Relaxed surfaces of HfY2GeN2 (P63/mmc)

Miller indices refer to the conventional cell with roughly a = 3.4 Å, c = 19.5 Å. A slab's termination, or an adsorbate's site, needn't be the most stable one. Unless it was free, the lattice is the bulk crystal's, which may come from another functional.

A (10-10) slab (8 Ge, 8 Hf, 16 N and 16 Y atoms), relaxed in r2SCAN with the first 24 atoms held:
48
Lattice="3.3822 0 0 0 19.5926 0 0 0 29.9453" pbc="T T F"
N 1.691 1.232 12.532
N 1.691 8.564 12.532
Y 1.691 12.421 12.532
Y 1.691 16.968 12.532
Hf 0 0 13.508
Ge 0 4.898 13.508
Hf 0 9.796 13.508
Ge 0 14.694 13.508
Y 1.691 2.625 14.484
Y 1.691 7.172 14.484
N 1.691 11.028 14.484
N 1.691 18.361 14.484
N 0 1.232 15.461
N 0 8.564 15.461
Y 0 12.421 15.461
Y 0 16.968 15.461
Hf 1.691 0 16.437
Ge 1.691 4.898 16.437
Hf 1.691 9.796 16.437
Ge 1.691 14.694 16.437
Y 0 2.625 17.414
Y 0 7.172 17.414
N 0 11.028 17.414
N 0 18.361 17.414
Ge 0 4.898 8.188
Y 1.691 2.394 8.593
Y 1.691 7.402 8.593
N 0 1.164 9.686
N 0 8.632 9.686
Ge 1.691 4.898 10.232
Hf 1.691 0.074 10.8
Hf 1.691 9.722 10.8
Y 0 2.771 11.518
Y 0 7.026 11.518
N 0 10.999 11.6
N 0 18.39 11.6
N 1.691 1.202 18.345
N 1.691 8.594 18.345
Y 1.691 12.567 18.427
Y 1.691 16.822 18.427
Hf 0 9.871 19.145
Hf 0 19.518 19.145
Ge 0 14.694 19.713
N 1.691 10.961 20.259
N 1.691 18.428 20.259
Y 0 12.191 21.352
Y 0 17.198 21.352
Ge 1.691 14.694 21.757

A (20-21) slab (16 Ge, 16 Hf, 32 N and 32 Y atoms), relaxed in r2SCAN with the first 60 atoms held:
96
Lattice="3.3822 0 0 1.6911 39.2945 0 0 0 30.9521" pbc="T T F"
N 3.382 10.707 12.001
Ge 1.691 24.204 12.031
Y 3.382 36.313 11.957
N 1.691 0.865 12.245
Hf 1.691 29.089 12.396
N 3.382 18.018 12.548
N 1.691 8.177 12.791
Y 3.382 21.864 12.836
Ge 1.691 33.973 12.762
Y 1.691 12.023 13.079
Hf 1.691 38.858 13.127
Y 3.382 26.399 13.174
Y 1.691 16.557 13.418
Ge 3.382 4.448 13.492
N 3.382 30.245 13.462
N 1.691 20.403 13.705
Hf 3.382 9.332 13.857
N 3.382 37.556 14.008
Ge 3.382 14.217 14.222
Y 1.691 2.108 14.296
N 1.691 27.715 14.252
Y 1.691 31.561 14.539
Y 1.691 6.642 14.635
Hf 3.382 19.101 14.587
N 1.691 10.488 14.922
Y 1.691 36.095 14.878
Ge 3.382 23.986 14.952
N 3.382 0.646 15.166
Hf 3.382 28.87 15.317
N 1.691 17.8 15.469
N 3.382 7.958 15.712
Ge 3.382 33.755 15.682
Y 1.691 21.646 15.756
Y 3.382 11.804 16
Hf 3.382 38.64 16.048
Y 1.691 26.18 16.095
Y 3.382 16.339 16.339
Ge 1.691 4.23 16.413
N 1.691 30.026 16.383
N 3.382 20.184 16.626
Hf 1.691 9.114 16.778
N 1.691 37.338 16.929
Ge 1.691 13.999 17.143
Y 3.382 1.89 17.217
N 3.382 27.496 17.173
Hf 1.691 18.883 17.508
Y 3.382 31.342 17.46
Y 3.382 6.424 17.556
N 3.382 10.27 17.843
Y 3.382 35.877 17.799
Ge 1.691 23.768 17.873
N 1.691 0.428 18.087
Hf 1.691 28.652 18.238
N 3.382 17.582 18.39
N 1.691 7.74 18.633
Ge 1.691 33.537 18.603
Y 3.382 21.428 18.677
Y 1.691 11.586 18.921
Y 3.382 25.962 19.016
Hf 1.691 38.421 18.969
Ge 3.382 4.849 8.191
Y 1.691 2.325 8.404
Y 1.691 7.315 8.776
N 3.382 1.021 9.402
Ge 3.382 24.347 9.79
Y 1.691 21.884 9.924
N 3.382 8.459 9.953
Ge 1.691 4.697 10.224
Y 1.691 26.758 10.252
Hf 3.382 39.136 10.434
N 3.382 20.514 10.852
Hf 1.691 9.472 11.144
N 1.691 37.809 11.127
Y 3.382 2.478 11.35
N 3.382 28.065 11.331
Y 3.382 6.726 11.665
Hf 1.691 19.341 11.871
Y 1.691 15.971 19.278
N 3.382 29.84 19.284
Hf 3.382 8.942 19.497
N 1.691 19.937 19.5
N 3.382 37.2 19.863
N 1.691 27.313 20.039
Hf 3.382 18.597 20.207
Ge 3.382 13.701 20.325
Y 1.691 31.267 20.419
N 1.691 9.949 20.691
Y 1.691 35.699 20.79
Hf 3.382 28.55 20.932
N 1.691 17.426 21.226
Y 3.382 11.118 21.844
Ge 3.382 33.394 21.794
N 1.691 29.539 22.146
Y 3.382 16.087 22.201
Ge 1.691 13.577 22.414
Y 3.382 30.658 23.237

A (10-11) slab (8 Ge, 8 Hf, 16 N and 16 Y atoms), relaxed in r2SCAN with the first 26 atoms held:
48
Lattice="3.3822 0 0 1.6911 19.8103 0 0 0 29.931" pbc="T T F"
N 1.691 0.497 11.936
Ge 1.691 14.1 11.995
N 3.382 10.33 12.419
Hf 1.691 18.944 12.72
N 1.691 7.748 13.02
Ge 3.382 3.978 13.444
N 3.382 17.581 13.503
Y 1.691 11.563 13.59
Y 1.691 1.585 14.073
Hf 3.382 8.822 14.168
Y 1.691 16.06 14.263
Y 1.691 6.082 14.745
N 3.382 0.064 14.833
Ge 3.382 13.667 14.892
N 1.691 9.897 15.316
Hf 3.382 18.511 15.616
N 3.382 7.315 15.917
Ge 1.691 3.545 16.341
N 1.691 17.148 16.4
Y 3.382 11.13 16.487
Y 3.382 1.152 16.97
Hf 1.691 8.389 17.065
Y 3.382 15.627 17.16
Y 3.382 5.649 17.642
N 3.382 19.441 17.73
Ge 1.691 13.234 17.789
Y 1.691 2.261 8.21
Ge 3.382 4.792 8.183
Y 1.691 7.198 8.957
N 3.382 0.887 9.106
Hf 3.382 19.449 10.042
Ge 1.691 4.485 10.202
N 3.382 8.244 10.217
N 1.691 18.065 10.626
Y 3.382 2.181 11.164
Y 3.382 16.526 11.304
Hf 1.691 9.185 11.477
Y 3.382 6.395 11.799
N 3.382 9.495 18.199
Hf 1.691 18.042 18.326
N 1.691 6.921 18.759
N 3.382 16.755 19.24
Y 1.691 10.832 19.429
Hf 3.382 8.09 19.749
Y 1.691 15.267 20.099
Ge 3.382 12.878 20.914
N 1.691 8.984 21.028
Y 3.382 10.034 22.191

A (10-12) slab (8 Ge, 8 Hf, 16 N and 16 Y atoms), relaxed in r2SCAN:
48
Lattice="3.3822 0 0 0 20.4496 0 0 0 26.5252" pbc="T T F"
Y 1.691 1.997 7.818
Ge 0 4.414 8.081
N 1.691 8.771 8.204
N 0 0.54 8.556
Y 1.691 12.232 8.789
Y 1.691 6.74 8.952
Hf 0 9.428 9.167
Hf 1.691 19.669 9.353
N 0 18.233 9.72
Y 1.691 16.607 10.039
Ge 1.691 3.95 10.073
Ge 0 14.192 10.084
N 0 7.724 10.567
N 1.691 10.438 10.558
Y 0 1.551 10.753
N 1.691 20.301 11.35
Y 0 11.506 11.717
Y 0 5.739 11.891
Hf 1.691 8.627 11.909
Hf 0 18.781 11.96
N 1.691 17.28 12.361
Y 0 15.603 12.875
Ge 0 3.064 13.106
N 0 9.492 13.219
N 1.691 6.762 13.306
Ge 1.691 13.19 13.419
Y 1.691 0.652 13.65
N 0 19.423 14.165
Hf 0 7.628 14.616
Y 1.691 10.515 14.634
Hf 1.691 17.923 14.566
Y 1.691 4.749 14.808
N 0 16.403 15.176
Y 1.691 14.703 15.772
N 0 5.816 15.967
N 1.691 8.531 15.958
Ge 1.691 2.063 16.442
Ge 0 12.304 16.452
Y 0 20.097 16.486
N 1.691 18.471 16.806
Hf 0 17.035 17.172
Hf 1.691 6.827 17.358
Y 0 9.514 17.574
Y 0 4.022 17.736
N 1.691 15.714 17.969
N 0 7.483 18.322
Ge 1.691 11.84 18.444
Y 0 14.257 18.708
